Relaxed crystal structures

YScN2 (R-3m), relaxed in r2SCANh:
{"group": "R-3m", "cell": {"a": 3.321, "c": 16.267}, "sites": [["Y", "3a", 0, 0, 0], ["Sc", "3b", 0, 0, 0.5], ["N", "6c", 0, 0, 0.2452]]}

CuNbN2 (R-3m), relaxed in r2SCANh:
{"group": "R-3m", "cell": {"a": 3.139, "c": 17.332}, "sites": [["Cu", "3a", 0, 0, 0], ["Nb", "3b", 0, 0, 0.5], ["N", "6c", 0, 0, 0.1062]]}

CaThN2 (R-3m), relaxed in r2SCANh:
{"group": "R-3m", "cell": {"a": 3.657, "c": 17.392}, "sites": [["Ca", "3a", 0, 0, 0], ["Th", "3b", 0, 0, 0.5], ["N", "6c", 0, 0, 0.2414]]}

Ba2NH (R-3m), relaxed in r2SCANh:
{"group": "R-3m", "cell": {"a": 4.007, "c": 20.708}, "sites": [["Ba", "6c", 0, 0, 0.2612], ["N", "3a", 0, 0, 0], ["H", "3b", 0, 0, 0.5]]}

Mg2BiN (R-3m), relaxed in r2SCANh:
{"group": "R-3m", "cell": {"a": 3.298, "c": 22.231}, "sites": [["Mg", "6c", 0, 0, 0.2116], ["Bi", "3a", 0, 0, 0], ["N", "3b", 0, 0, 0.5]]}

Y2NS (R-3m), relaxed in r2SCANh:
{"group": "R-3m", "cell": {"a": 3.62, "c": 18.668}, "sites": [["Y", "6c", 0, 0, 0.2637], ["N", "3a", 0, 0, 0], ["S", "3b", 0, 0, 0.5]]}

SrThN2 (R-3m), relaxed in r2SCANh:
{"group": "R-3m", "cell": {"a": 3.719, "c": 18.254}, "sites": [["Sr", "3a", 0, 0, 0], ["Th", "3b", 0, 0, 0.5], ["N", "6c", 0, 0, 0.2368]]}

Sr2NH (R-3m), relaxed in r2SCANh:
{"group": "R-3m", "cell": {"a": 3.803, "c": 18.937}, "sites": [["Sr", "6c", 0, 0, 0.2618], ["N", "3a", 0, 0, 0], ["H", "3b", 0, 0, 0.5]]}

CaCN2 (R-3m), relaxed in r2SCANh:
{"group": "R-3m", "cell": {"a": 3.683, "c": 14.773}, "sites": [["Ca", "3a", 0, 0, 0], ["C", "3b", 0, 0, 0.5], ["N", "6c", 0, 0, 0.4172]]}

NaN3 (R-3m), relaxed in r2SCANh:
{"group": "R-3m", "cell": {"a": 3.61, "c": 15.219}, "sites": [["Na", "3a", 0, 0, 0], ["N", "3b", 0, 0, 0.5], ["N", "6c", 0, 0, 0.4233]]}
